Relaxed surfaces of Ba13B66 (Amm2)

Miller indices refer to the conventional cell with roughly a = 4.3 Å, b = 4.3 Å, c = 106.5 Å. A slab's termination, or an adsorbate's site, needn't be the most stable one. Unless it was free, the lattice is the bulk crystal's, which may come from another functional.

A (001) slab (66 B and 13 Ba atoms), relaxed in r2SCAN+rVV10 with the first 68 atoms held:
79
Lattice="4.2557 0 0 0 4.2632 0 0 0 65.2931" pbc="T T F"
B 2.128 0 12.914
B 0.873 0 14.168
B 3.383 0 14.168
B 2.128 1.256 14.167
B 2.128 3.007 14.167
B 2.128 0 15.423
Ba 0 2.132 16.317
B 2.128 0 17.172
B 0.874 0 18.427
B 3.382 0 18.427
B 2.128 1.256 18.427
B 2.128 3.008 18.427
B 2.128 0 19.682
Ba 0 2.132 20.567
B 2.128 0 21.432
B 0.874 0 22.686
B 3.382 0 22.686
B 2.128 1.256 22.687
B 2.128 3.008 22.687
B 2.128 0 23.941
Ba 0 2.132 24.821
B 2.128 0 25.692
B 0.874 0 26.947
B 3.382 0 26.947
B 2.128 1.256 26.947
B 2.128 3.008 26.947
B 2.128 0 28.201
Ba 0 2.132 29.079
B 2.128 0 29.952
B 0.874 0 31.207
B 3.382 0 31.207
B 2.128 1.256 31.207
B 2.128 3.008 31.207
B 2.128 0 32.462
Ba 0 2.132 33.337
B 2.128 0 34.212
B 0.874 0 35.467
B 3.382 0 35.467
B 2.128 1.256 35.467
B 2.128 3.008 35.467
B 2.128 0 36.722
Ba 0 2.132 37.594
B 2.128 0 38.472
B 0.874 0 39.727
B 3.382 0 39.727
B 2.128 1.256 39.727
B 2.128 3.008 39.727
B 2.128 0 40.982
Ba 0 2.132 41.849
B 2.128 0 42.732
B 0.874 0 43.987
B 3.382 0 43.987
B 2.128 1.256 43.987
B 2.128 3.007 43.987
B 2.128 0 45.242
Ba 0 2.132 46.097
B 2.128 0 46.991
B 0.873 0 48.246
B 3.383 0 48.246
B 2.128 1.256 48.246
B 2.128 3.007 48.246
B 2.128 0 49.5
Ba 0 2.132 50.337
B 2.128 0 51.251
B 0.875 0 52.513
B 3.381 0 52.513
B 2.128 1.255 52.513
B 2.128 3.009 52.513
Ba 0 2.132 7.803
B 2.128 0 8.632
B 0.874 0 9.897
B 3.381 0 9.897
B 2.128 1.255 9.897
B 2.128 3.008 9.897
B 2.128 0 11.158
Ba 0 2.132 12.053
B 2.128 0 53.79
Ba 0 2.132 54.488
Ba 2.128 0 57.309

A (117) slab (264 B and 52 Ba atoms), relaxed in r2SCAN+rVV10 with the first 116 atoms held:
316
Lattice="6.0238 0 0 1.5243 53.5137 0 0 0 27.5523" pbc="T T F"
B 3.631 30.668 11.506
B 5.407 30.668 11.507
B 1.514 51.094 11.633
B 3.007 13.164 11.692
B 4.52 36.256 11.724
B 0.878 3.162 11.85
B 5.127 3.162 11.849
Ba 6.019 14.002 11.86
Ba 1.509 37.132 11.9
B 2.4 47.972 11.911
B 6.649 47.973 11.911
B 3.007 14.878 12.036
B 6.013 0.04 12.127
B 4.52 37.971 12.068
Ba 3.001 0.898 12.3
B 2.118 11.758 12.315
B 3.893 11.758 12.315
B 2.121 20.467 12.255
B 3.895 20.467 12.255
B 3.631 34.85 12.347
B 5.407 34.851 12.347
B 3.634 43.552 12.284
B 5.409 43.552 12.285
B 6.013 1.757 12.472
B 3.007 17.338 12.531
B 4.52 40.431 12.563
B 0.878 7.338 12.689
B 5.127 7.338 12.688
Ba 6.019 18.159 12.696
B 2.392 30.425 12.719
B 6.641 30.424 12.718
Ba 1.509 41.299 12.737
B 6.649 52.149 12.75
B 2.4 52.149 12.75
B 3.007 19.055 12.876
B 4.52 42.147 12.907
B 6.013 4.217 12.967
Ba 3.001 5.072 13.138
B 3.634 47.729 13.124
B 5.409 47.729 13.124
B 2.118 15.934 13.154
B 3.893 15.934 13.154
Ba 4.515 28.287 13.195
B 3.632 39.026 13.185
B 5.407 39.026 13.186
B 6.013 5.933 13.311
B 1.503 29.01 13.34
B 3.007 21.542 13.376
B 4.52 44.608 13.402
B 0.878 11.515 13.528
B 5.127 11.515 13.527
Ba 6.019 22.235 13.515
B 0.876 2.812 13.59
B 5.125 2.812 13.589
B 2.392 34.607 13.559
B 6.641 34.607 13.559
Ba 1.509 45.47 13.575
B 4.52 46.324 13.747
B 6.013 8.394 13.806
B 1.503 31.484 13.837
Ba 3.001 9.244 13.976
B 2.119 20.117 13.993
B 3.892 20.117 13.994
Ba 4.515 32.379 14.017
B 3.632 43.203 14.024
B 5.406 43.202 14.025
B 3.634 51.905 13.963
B 5.409 51.905 13.963
Ba 3.007 25.077 14.086
B 6.013 10.109 14.15
B 1.503 33.203 14.182
B 4.52 48.784 14.241
B 0.876 6.989 14.429
B 5.125 6.989 14.428
B 0.879 15.69 14.366
B 5.127 15.69 14.366
B 2.392 38.783 14.399
B 6.641 38.783 14.398
Ba 1.509 49.644 14.414
B 2.39 30.074 14.459
B 6.638 30.075 14.459
B 6.013 12.57 14.645
B 4.52 50.5 14.586
B 1.503 35.662 14.677
B 2.11 2.569 14.802
B 3.885 2.568 14.803
Ba 3.001 13.409 14.813
Ba 4.515 36.539 14.853
B 3.632 47.379 14.863
B 5.406 47.379 14.864
B 6.013 14.285 14.989
B 1.503 37.378 15.021
B 4.52 52.961 15.08
B 0.877 19.873 15.208
B 5.128 19.874 15.208
B 2.392 42.959 15.238
B 6.641 42.959 15.237
Ba 6.008 0.305 15.253
B 0.876 11.165 15.268
B 5.125 11.165 15.267
B 2.39 34.257 15.3
B 6.638 34.257 15.299
B 2.996 1.163 15.425
B 6.013 16.745 15.484
B 1.503 39.838 15.516
B 2.11 6.745 15.641
B 3.885 6.745 15.642
Ba 3.001 17.566 15.649
B 3.624 29.831 15.671
B 5.399 29.831 15.672
Ba 4.515 40.706 15.69
B 3.632 51.556 15.703
B 5.406 51.556 15.703
B 6.013 18.462 15.829
B 2.996 3.624 15.919
B 1.503 41.554 15.86
Ba 3.01 18.262 6.584
Ba 6.016 22.994 7.561
B 5.99 9.697 8.131
Ba 2.995 10.389 8.076
B 1.502 32.718 8.146
Ba 4.515 33.445 8.114
B 3.482 53.063 8.09
B 5.102 53.051 8.208
B 2.255 21.134 8.298
B 3.767 21.135 8.298
Ba 1.499 50.727 8.341
B 6.017 11.306 8.445
B 3.729 44.315 8.436
B 5.28 44.318 8.44
B 0.88 16.899 8.455
B 5.135 16.899 8.456
B 1.506 34.37 8.467
B 6.51 39.897 8.512
B 4.495 49.948 8.544
B 4.444 51.619 8.623
B 5.195 8.381 8.736
B 2.102 39.882 8.654
B 0.774 8.381 8.752
B 2.321 31.442 8.77
B 6.711 31.44 8.766
B 1.957 3.757 8.93
B 6.016 13.735 8.919
Ba 3.006 14.644 8.858
Ba 4.503 37.678 8.862
B 6.019 15.455 9.013
B 1.476 36.76 8.98
B 3.565 3.73 9.058
B 1.44 38.444 9.086
B 2.895 0.659 9.192
Ba 5.978 1.521 9.161
B 3.642 48.769 9.176
B 5.375 48.789 9.179
B 0.882 20.926 9.259
B 5.14 20.929 9.261
B 2.375 44.139 9.294
B 6.633 44.147 9.301
B 0.903 12.403 9.372
B 5.104 12.405 9.374
B 2.421 35.449 9.393
B 6.594 35.433 9.391
B 2.903 2.311 9.528
B 6.02 17.893 9.598
B 1.434 41.05 9.591
B 2.11 7.983 9.716
B 3.861 7.97 9.708
B 3.634 31.014 9.75
B 5.398 31.011 9.747
Ba 4.494 41.773 9.681
B 3.689 52.707 9.836
Ba 3.009 18.661 9.867
B 6.022 19.571 9.944
B 5.402 52.721 9.86
B 2.926 4.886 10.024
Ba 5.989 5.729 10.006
B 1.479 42.728 9.952
Ba 1.5 28.876 10.106
B 0.881 16.484 10.196
B 5.134 16.484 10.196
B 2.394 48.287 10.159
B 6.635 48.295 10.163
B 2.973 6.564 10.345
B 6.028 22.073 10.316
B 2.396 39.571 10.304
B 6.709 39.574 10.268
B 4.514 29.626 10.401
B 1.5 45.203 10.449
B 2.125 12.114 10.565
B 3.884 12.114 10.564
Ba 3.024 22.86 10.588
B 3.635 35.197 10.598
B 5.39 35.191 10.596
Ba 4.516 46.138 10.611
B 2.159 3.421 10.679
B 3.869 3.397 10.71
B 1.504 46.903 10.79
B 2.997 9.012 10.861
B 4.517 32.074 10.887
B 0.885 20.691 11.024
B 5.136 20.691 11.024
B 2.401 52.488 11.015
B 6.672 52.5 10.998
B 2.401 43.786 11.061
B 6.624 43.794 11.066
Ba 6.01 9.891 11.159
B 3.004 10.708 11.205
Ba 1.504 32.994 11.172
B 4.514 33.793 11.238
B 1.511 49.379 11.298
B 2.117 16.26 11.415
B 3.899 16.26 11.416
B 3.657 39.367 11.442
B 2.097 7.605 11.465
B 3.89 7.594 11.459
B 5.417 39.363 11.457
Ba 4.522 50.274 11.571
Ba 6.008 4.443 15.982
Ba 1.386 27.625 16.034
B 5.149 15.347 16.109
B 0.886 15.351 16.096
B 2.401 38.443 16.129
B 6.666 38.437 16.144
B 2.393 47.127 16.09
B 6.625 47.117 16.084
B 2.996 5.338 16.254
B 6.003 20.932 16.311
B 4.465 28.408 16.299
B 1.5 44.015 16.341
Ba 4.509 44.835 16.392
B 3.885 2.23 16.537
B 2.089 10.919 16.486
B 3.891 10.927 16.491
B 3.607 34.01 16.518
B 5.401 34.021 16.523
B 2.132 2.218 16.554
Ba 2.986 21.682 16.572
B 1.498 45.711 16.688
B 2.991 7.813 16.762
B 4.504 30.89 16.793
B 2.373 51.323 16.842
Ba 6.004 8.577 16.939
B 0.855 19.517 16.944
B 5.131 19.509 16.939
Ba 1.49 31.736 16.886
B 6.687 51.3 16.873
B 2.373 42.617 16.988
B 6.643 42.612 16.984
B 2.99 9.51 17.1
B 4.505 32.605 17.128
B 3.887 15.135 17.246
B 1.476 48.158 17.202
B 2.179 15.133 17.283
B 3.692 38.223 17.321
B 5.406 38.226 17.284
B 2.096 6.422 17.388
B 3.879 6.429 17.393
B 3.583 29.485 17.406
B 5.4 29.469 17.409
Ba 4.493 48.994 17.544
B 1.431 49.835 17.527
B 2.97 11.98 17.598
B 4.483 35.062 17.639
B 0.862 1.997 17.692
B 5.173 2.012 17.716
B 6.635 46.741 17.831
B 2.363 46.755 17.841
Ba 5.986 12.93 17.867
Ba 1.478 35.973 17.949
B 2.925 13.657 17.959
B 4.437 36.746 17.993
B 7.434 52.408 18.024
B 3.924 19.242 18.139
B 2.053 19.262 18.145
B 5.417 42.34 18.175
B 3.587 42.354 18.176
B 2.1 10.564 18.25
B 3.866 10.572 18.257
B 3.607 33.639 18.27
B 5.386 33.648 18.277
B 5.903 0.546 18.361
B 0.838 5.927 18.373
B 5.127 5.948 18.376
Ba 4.486 53.197 18.394
B 2.932 16.259 18.468
B 2.97 17.943 18.531
B 2.348 29.083 18.478
B 6.628 29.075 18.49
B 4.445 39.349 18.506
B 2.071 50.989 18.493
B 4.482 41.033 18.613
B 6.487 50.963 18.622
Ba 5.999 16.997 18.68
Ba 1.487 40.119 18.712
B 3.692 46.346 18.818
B 5.299 46.344 18.795
B 5.928 3.1 18.93
B 3.594 14.823 18.895
B 5.104 37.911 18.929
B 5.981 4.77 19.009
B 1.978 14.807 19.035
Ba 4.471 27.09 19.016
B 0.747 10.39 19.112
B 5.219 10.392 19.116
B 3.484 37.895 19.076
B 4.517 43.437 19.104
Ba 2.983 3.992 19.216
B 3 20.202 19.155
B 2.244 33.383 19.184
B 6.749 33.387 19.188
B 0.562 1.667 19.344
Ba 6.015 21.117 19.307
B 4.484 45.045 19.434
B 4.966 1.657 19.461
B 1.485 28.187 19.469
Ba 1.493 44.354 19.491
Ba 4.501 31.335 19.852

A (013) slab (198 B and 39 Ba atoms), relaxed in r2SCAN+rVV10 with the first 138 atoms held:
237
Lattice="4.2632 0 0 0 52.8521 0 0 0 31.8853" pbc="T T F"
B 0 6.44 12.449
Ba 2.132 31.537 12.419
B 0 49.437 12.385
Ba 2.132 12.879 12.546
B 0 37.846 12.531
B 0 19.336 12.64
B 0 47.699 12.596
B 1.256 46.453 12.748
B 3.008 46.453 12.748
B 0 45.208 12.899
B 0 2.211 12.964
B 0 33.61 13.048
Ba 2.132 8.655 13.06
B 0 43.471 13.111
B 0 15.108 13.155
B 0 24.978 13.217
B 1.256 42.225 13.262
B 3.007 42.225 13.262
B 1.256 23.722 13.37
B 3.007 23.722 13.37
B 0 40.979 13.414
B 0 22.472 13.522
B 0 50.834 13.478
Ba 2.132 4.429 13.574
B 0 39.243 13.625
B 0 10.88 13.669
B 0 20.732 13.734
B 1.256 37.997 13.777
B 3.007 37.997 13.777
B 1.256 19.488 13.885
B 3.007 19.488 13.885
B 0 36.752 13.928
B 0 18.242 14.037
B 0 46.605 13.993
Ba 2.132 0.202 14.088
B 0 35.014 14.14
B 0 6.651 14.184
B 0 16.505 14.248
B 1.255 33.762 14.292
B 3.009 33.762 14.292
B 1.256 15.26 14.4
B 3.008 15.26 14.4
B 0 32.495 14.446
B 0 42.377 14.507
B 0 14.014 14.551
B 0 23.874 14.615
Ba 2.132 48.828 14.602
B 0 2.422 14.698
B 0 12.277 14.763
B 1.256 11.031 14.914
B 3.008 11.031 14.914
Ba 0 28.917 14.882
B 0 38.149 15.022
B 0 9.786 15.066
B 0 19.639 15.131
Ba 2.132 44.604 15.116
Ba 2.132 25.966 15.241
B 0 51.045 15.213
B 0 8.048 15.277
B 1.256 6.802 15.429
B 3.008 6.802 15.429
B 0 33.913 15.536
B 0 5.557 15.58
B 0 15.411 15.645
Ba 2.132 40.387 15.629
Ba 2.132 21.824 15.745
B 0 46.816 15.727
B 0 3.819 15.792
B 1.256 2.573 15.943
B 3.008 2.573 15.943
B 0 1.328 16.095
Ba 2.132 36.178 16.142
B 0 11.183 16.159
B 0 42.588 16.242
Ba 2.132 17.612 16.257
B 0 24.085 16.349
B 0 52.442 16.306
B 1.256 51.196 16.458
B 3.008 51.196 16.458
Ba 2.132 32.051 16.644
B 0 49.951 16.609
B 0 6.954 16.674
Ba 2.132 13.393 16.77
B 0 38.36 16.756
B 0 48.213 16.821
B 0 19.85 16.864
B 1.256 46.967 16.972
B 3.008 46.967 16.972
B 0 45.722 17.124
B 0 2.725 17.188
Ba 2.132 9.169 17.284
B 0 34.124 17.273
B 0 43.985 17.335
B 0 15.622 17.379
B 0 25.492 17.442
B 1.256 42.739 17.487
B 3.007 42.739 17.487
B 1.256 24.236 17.595
B 3.007 24.236 17.595
B 0 41.493 17.638
B 0 22.986 17.747
B 0 51.348 17.703
Ba 2.132 4.943 17.799
B 0 39.757 17.85
B 0 11.394 17.894
B 0 21.246 17.958
B 1.256 38.511 18.001
B 3.007 38.511 18.001
B 1.256 20.002 18.11
B 3.007 20.002 18.11
B 0 37.266 18.153
B 0 47.119 18.217
Ba 2.132 0.716 18.313
B 0 18.756 18.261
B 0 7.165 18.408
B 0 35.528 18.364
B 0 17.019 18.473
B 1.255 34.276 18.517
B 3.009 34.276 18.517
B 1.256 15.774 18.624
B 3.008 15.774 18.624
B 0 33.01 18.671
B 0 42.891 18.732
B 0 14.528 18.776
B 0 24.388 18.84
Ba 2.132 49.342 18.827
B 0 2.936 18.923
B 0 12.791 18.987
B 1.256 11.545 19.139
B 3.008 11.545 19.139
Ba 0 29.431 19.106
B 0 38.663 19.247
B 0 10.3 19.29
Ba 2.132 45.118 19.341
B 0 20.153 19.356
B 0 51.559 19.438
B 0 8.562 19.502
Ba 2.132 26.48 19.465
Ba 0 25.432 6.662
B 0 23.162 8.105
B 0 18.937 8.742
B 1.284 23.34 9.202
B 2.979 23.34 9.202
B 0 24.605 9.184
B 0 14.667 9.256
B 0 22.041 9.33
B 0 20.353 9.554
B 1.302 19.046 9.707
B 2.962 19.046 9.707
B 0 10.415 9.772
B 0 17.744 9.851
B 0 16.081 10.063
B 1.301 14.78 10.223
B 2.962 14.78 10.223
B 0 6.179 10.304
B 0 13.485 10.373
B 0 23.435 10.425
Ba 2.132 48.394 10.421
B 0 11.828 10.579
B 1.301 10.532 10.738
B 2.962 10.532 10.738
B 0 1.947 10.82
B 0 9.24 10.897
B 0 19.177 10.877
Ba 2.132 44.104 10.914
Ba 2.132 25.688 11.027
B 0 7.589 11.111
B 0 50.566 11.107
B 1.3 6.298 11.271
B 2.963 6.298 11.271
B 0 5.006 11.428
B 0 14.921 11.393
Ba 2.132 39.889 11.429
Ba 2.132 21.387 11.503
B 0 46.309 11.484
B 0 3.355 11.629
B 1.3 2.061 11.787
B 2.963 2.061 11.787
B 0 0.762 11.931
B 0 10.677 11.909
Ba 2.132 35.695 11.945
Ba 2.132 17.133 12.03
B 0 42.073 12
B 0 23.589 12.148
B 0 51.941 12.085
B 1.275 50.698 12.262
B 2.988 50.698 12.262
B 1.254 7.319 19.662
B 3.009 7.319 19.662
B 0 34.409 19.747
B 0 6.075 19.815
B 0 15.928 19.887
Ba 2.132 22.306 19.945
Ba 2.132 40.875 19.859
B 0 4.336 20.027
B 0 47.36 19.979
B 1.256 3.096 20.177
B 3.007 3.096 20.177
B 0 1.855 20.3
B 0 11.699 20.401
Ba 2.132 36.635 20.382
B 0 0.146 20.459
Ba 2.132 18.111 20.459
B 0 43.106 20.489
B 1.276 51.726 20.644
B 2.987 51.726 20.644
B 0 50.48 20.841
B 0 7.475 20.92
Ba 2.132 13.902 20.971
B 0 38.853 21.015
B 0 48.804 21.008
Ba 2.132 32.384 21.051
B 1.301 47.498 21.15
B 2.962 47.498 21.15
B 0 46.202 21.308
B 0 3.227 21.436
Ba 2.132 9.686 21.487
B 0 34.651 21.466
B 0 44.544 21.503
B 1.301 43.249 21.659
B 2.962 43.249 21.659
B 0 41.952 21.82
B 0 51.886 21.777
Ba 2.132 5.458 22.003
B 0 40.295 22.025
B 0 47.612 22.116
B 1.301 39.001 22.183
B 2.962 39.001 22.183
B 0 37.699 22.368
Ba 2.132 1.168 22.49
B 0 36.025 22.532
B 1.298 34.743 22.638
B 2.965 34.743 22.638
B 0 43.366 22.625
B 0 33.385 22.713
B 0 39.122 23.15
B 0 34.74 23.601

A (117) slab (264 B and 52 Ba atoms), relaxed in r2SCAN+rVV10 with the first 113 atoms held:
316
Lattice="6.0238 0 0 1.5243 53.5137 0 0 0 27.647" pbc="T T F"
B 1.482 30.83 11.695
B 4.499 46.411 11.754
B 0.855 4.615 11.942
B 5.104 4.616 11.941
B 0.858 13.317 11.879
B 5.106 13.317 11.879
B 2.371 36.409 11.912
B 6.62 36.409 11.911
Ba 1.488 47.271 11.927
B 2.369 27.701 11.972
B 6.617 27.702 11.972
B 4.499 48.127 12.099
B 5.992 10.197 12.158
B 1.482 33.289 12.189
B 2.089 0.195 12.315
B 3.864 0.195 12.315
Ba 2.98 11.035 12.326
Ba 4.494 34.166 12.366
B 3.611 45.006 12.376
B 5.385 45.006 12.377
B 5.992 11.912 12.502
B 1.482 35.004 12.534
B 4.499 50.588 12.593
B 0.856 17.5 12.721
B 5.107 17.5 12.721
B 0.855 8.792 12.781
B 5.104 8.792 12.78
B 2.369 31.884 12.813
B 6.617 31.884 12.812
B 2.371 40.586 12.751
B 6.62 40.586 12.75
Ba 1.488 51.446 12.766
B 4.499 52.304 12.938
B 5.992 14.372 12.997
B 1.482 37.465 13.028
B 2.089 4.372 13.154
B 3.864 4.372 13.155
Ba 2.98 15.192 13.161
B 3.603 27.458 13.184
B 5.378 27.458 13.185
Ba 4.494 38.332 13.203
B 3.611 49.183 13.216
B 5.385 49.183 13.216
B 5.992 16.089 13.342
B 2.975 1.251 13.432
B 1.482 39.181 13.373
Ba 5.987 2.106 13.604
B 0.855 12.967 13.62
B 5.103 12.967 13.62
B 2.371 44.762 13.59
B 6.62 44.762 13.589
Ba 1.477 25.321 13.66
B 2.368 36.06 13.652
B 6.617 36.06 13.651
B 2.975 2.967 13.777
B 5.992 18.576 13.841
B 4.489 26.044 13.806
B 1.482 41.641 13.868
B 2.089 8.548 13.993
B 3.864 8.548 13.994
Ba 2.98 19.268 13.98
B 3.602 31.641 14.025
B 5.378 31.64 14.025
Ba 4.494 42.504 14.041
B 3.611 53.36 14.055
B 5.385 53.359 14.055
B 1.482 43.357 14.212
B 2.975 5.427 14.272
B 4.489 28.518 14.303
Ba 5.987 6.277 14.442
B 2.371 48.939 14.429
B 6.62 48.939 14.429
B 0.854 17.151 14.46
B 5.104 17.151 14.459
Ba 1.477 29.412 14.483
B 2.368 40.236 14.491
B 6.618 40.236 14.49
B 2.975 7.143 14.616
Ba 5.992 22.11 14.551
B 4.489 30.237 14.648
B 1.482 45.818 14.707
B 2.089 12.724 14.832
B 3.864 12.724 14.832
B 2.087 4.022 14.894
B 3.861 4.022 14.894
B 3.6 27.108 14.925
B 5.375 27.108 14.925
B 3.603 35.816 14.864
B 5.378 35.816 14.864
Ba 4.494 46.678 14.88
B 2.975 9.604 15.111
B 4.489 32.696 15.142
B 1.482 47.534 15.052
Ba 5.987 10.442 15.279
Ba 1.477 33.572 15.318
B 2.368 44.412 15.33
B 6.618 44.413 15.329
B 2.371 53.116 15.268
B 6.62 53.116 15.268
B 2.975 11.318 15.455
B 4.489 34.411 15.487
B 1.482 49.994 15.546
B 2.086 8.199 15.733
B 3.861 8.198 15.734
B 2.09 16.907 15.673
B 3.863 16.907 15.674
B 3.603 39.992 15.703
B 5.378 39.992 15.704
Ba 4.494 50.852 15.718
B 3.6 31.29 15.765
B 5.376 31.291 15.766
B 2.975 13.779 15.949
B 1.482 51.711 15.891
Ba 2.972 16.194 7.401
B 4.939 28.376 7.627
Ba 1.541 26.748 7.762
B 1.948 9.741 8.11
B 3.399 32.776 8.145
Ba 4.483 43.614 8.121
B 3.569 9.714 8.241
B 1.453 42.921 8.178
B 5.017 32.793 8.273
Ba 5.984 7.385 8.378
Ba 2.968 20.497 8.357
B 4.313 29.684 8.391
B 2.182 0.957 8.466
B 3.734 0.96 8.47
Ba 1.388 30.592 8.466
B 1.486 44.53 8.505
B 6.488 50.057 8.543
B 2.949 6.611 8.584
B 2.908 8.285 8.653
B 4.36 31.342 8.693
B 2.08 50.044 8.684
B 0.731 18.313 8.772
B 5.232 18.314 8.771
B 2.266 41.624 8.817
B 6.681 41.622 8.797
Ba 4.482 47.845 8.896
B 3.813 13.937 8.969
B 2.113 13.95 8.976
B 3.444 36.995 8.989
B 1.453 46.925 8.999
Ba 5.978 11.725 9.142
B 5.051 36.981 9.118
B 1.417 48.606 9.11
B 2.1 5.421 9.205
B 3.828 5.441 9.209
B 2.906 10.859 9.214
B 5.351 28.154 9.175
B 3.679 28.383 9.211
Ba 1.436 34.801 9.216
B 0.829 0.782 9.324
B 5.087 0.791 9.331
B 4.367 33.911 9.256
B 2.387 45.619 9.441
B 6.58 45.606 9.442
B 2.952 12.532 9.554
B 4.393 35.56 9.596
B 7.435 51.209 9.621
B 2.09 18.071 9.747
B 3.872 18.07 9.745
Ba 4.472 51.932 9.714
B 3.599 41.224 9.782
B 5.352 41.211 9.772
B 2.155 9.387 9.858
B 3.871 9.384 9.887
B 5.35 32.417 9.918
B 3.643 32.458 9.903
B 7.481 52.886 9.984
B 2.976 14.974 10.112
B 4.417 38.132 10.089
Ba 1.457 38.982 10.067
B 0.849 4.933 10.187
B 5.09 4.942 10.192
Ba 5.986 15.713 10.169
B 2.385 28.039 10.252
B 6.61 28.022 10.266
B 2.374 49.725 10.334
B 6.688 49.729 10.298
B 2.982 16.669 10.404
B 4.464 39.807 10.412
B 5.978 1.846 10.48
Ba 2.97 2.785 10.636
B 5.367 45.346 10.628
B 3.613 45.352 10.631
B 2.092 13.565 10.703
B 3.856 13.555 10.697
B 3.651 36.67 10.745
B 5.983 3.547 10.818
Ba 4.482 25.78 10.768
B 5.358 36.636 10.772
B 2.985 19.148 10.856
B 1.482 26.632 10.854
B 4.488 42.254 10.926
B 0.862 9.14 11.043
B 5.132 9.147 11.025
B 0.856 0.429 11.092
B 5.078 0.438 11.097
Ba 6 19.936 11.127
B 2.365 32.227 11.079
B 6.632 32.229 11.06
Ba 1.476 43.134 11.221
B 5.99 6.021 11.325
B 4.492 43.949 11.273
B 1.46 29.116 11.351
B 2.094 17.742 11.501
B 3.871 17.742 11.501
B 3.59 40.849 11.531
B 5.381 40.837 11.524
B 3.636 49.523 11.472
B 5.396 49.519 11.487
Ba 2.979 6.919 11.597
Ba 4.486 29.978 11.55
B 5.994 7.732 11.651
B 4.488 36.88 15.99
Ba 1.476 37.699 16.047
B 0.847 3.772 16.121
B 5.079 3.762 16.115
Ba 5.983 14.637 16.079
B 2.331 26.839 16.123
B 6.574 26.84 16.113
B 2.381 48.603 16.158
B 6.644 48.599 16.173
B 2.973 15.493 16.268
B 4.489 38.589 16.32
B 5.979 0.66 16.371
Ba 2.964 1.476 16.423
Ba 4.325 24.606 16.463
B 3.582 44.171 16.548
B 2.109 12.374 16.581
B 3.867 12.386 16.563
B 3.625 35.467 16.617
B 5.378 35.479 16.6
B 5.384 44.18 16.553
B 5.977 2.356 16.719
B 1.394 25.408 16.695
B 2.964 17.965 16.774
B 4.483 41.063 16.823
B 5.143 7.949 16.905
B 0.827 7.971 16.873
B 6.655 31.028 16.93
B 2.337 31.052 16.9
Ba 5.971 18.721 17.032
Ba 1.472 41.826 17.006
B 2.353 52.776 17.017
B 6.622 52.771 17.014
B 5.954 4.804 17.234
B 1.421 27.876 17.25
B 4.482 42.763 17.164
B 3.672 48.394 17.347
B 5.382 48.397 17.311
B 2.093 16.537 17.398
B 3.834 16.545 17.405
B 3.59 39.671 17.452
B 5.371 39.678 17.457
Ba 2.948 5.633 17.578
B 5.908 6.482 17.562
Ba 4.439 28.805 17.595
B 1.39 29.563 17.585
B 0.841 12.16 17.714
B 5.152 12.18 17.746
B 4.463 45.237 17.66
B 6.551 26.458 17.837
B 2.355 35.24 17.754
B 6.667 35.254 17.777
B 0.818 3.4 17.873
B 5.089 3.386 17.863
B 2.295 26.443 17.854
Ba 1.455 46.191 17.931
B 4.418 46.914 18.024
B 5.885 9.058 18.059
B 1.378 32.133 18.092
B 3.567 52.517 18.203
B 5.396 52.503 18.203
B 3.593 43.818 18.313
B 5.359 43.826 18.32
Ba 2.938 9.819 18.429
B 5.876 10.712 18.404
B 1.371 33.788 18.422
B 2.324 39.181 18.435
B 6.625 39.203 18.439
B 0.523 7.638 18.527
Ba 4.454 32.947 18.468
B 4.425 49.517 18.535
B 0.883 16.272 18.596
B 5.031 16.296 18.604
B 2.043 30.712 18.556
B 4.462 51.198 18.646
B 4.938 7.611 18.657
B 5.172 26.163 18.743
B 6.462 30.688 18.687
Ba 1.466 50.277 18.75
B 2.146 2.989 18.849
B 3.754 2.987 18.826
B 3.667 26.147 18.773
B 5.902 13.299 18.925
B 5.947 14.978 18.987
B 1.398 36.345 18.992
B 5.088 48.079 18.96
B 2.973 0.08 19.138
Ba 2.946 14.038 19.132
B 1.448 38.013 19.065
B 3.472 48.066 19.102
B 2.24 43.648 19.174
B 6.712 43.65 19.178
Ba 4.478 37.251 19.284
B 0.516 11.859 19.359
B 2.05 34.911 19.407
Ba 5.971 0.996 19.524
B 2.939 1.689 19.466
B 4.915 11.833 19.49
B 6.452 34.897 19.525
B 5.982 17.224 19.617
Ba 1.369 24.465 19.619
Ba 2.969 18.154 19.754
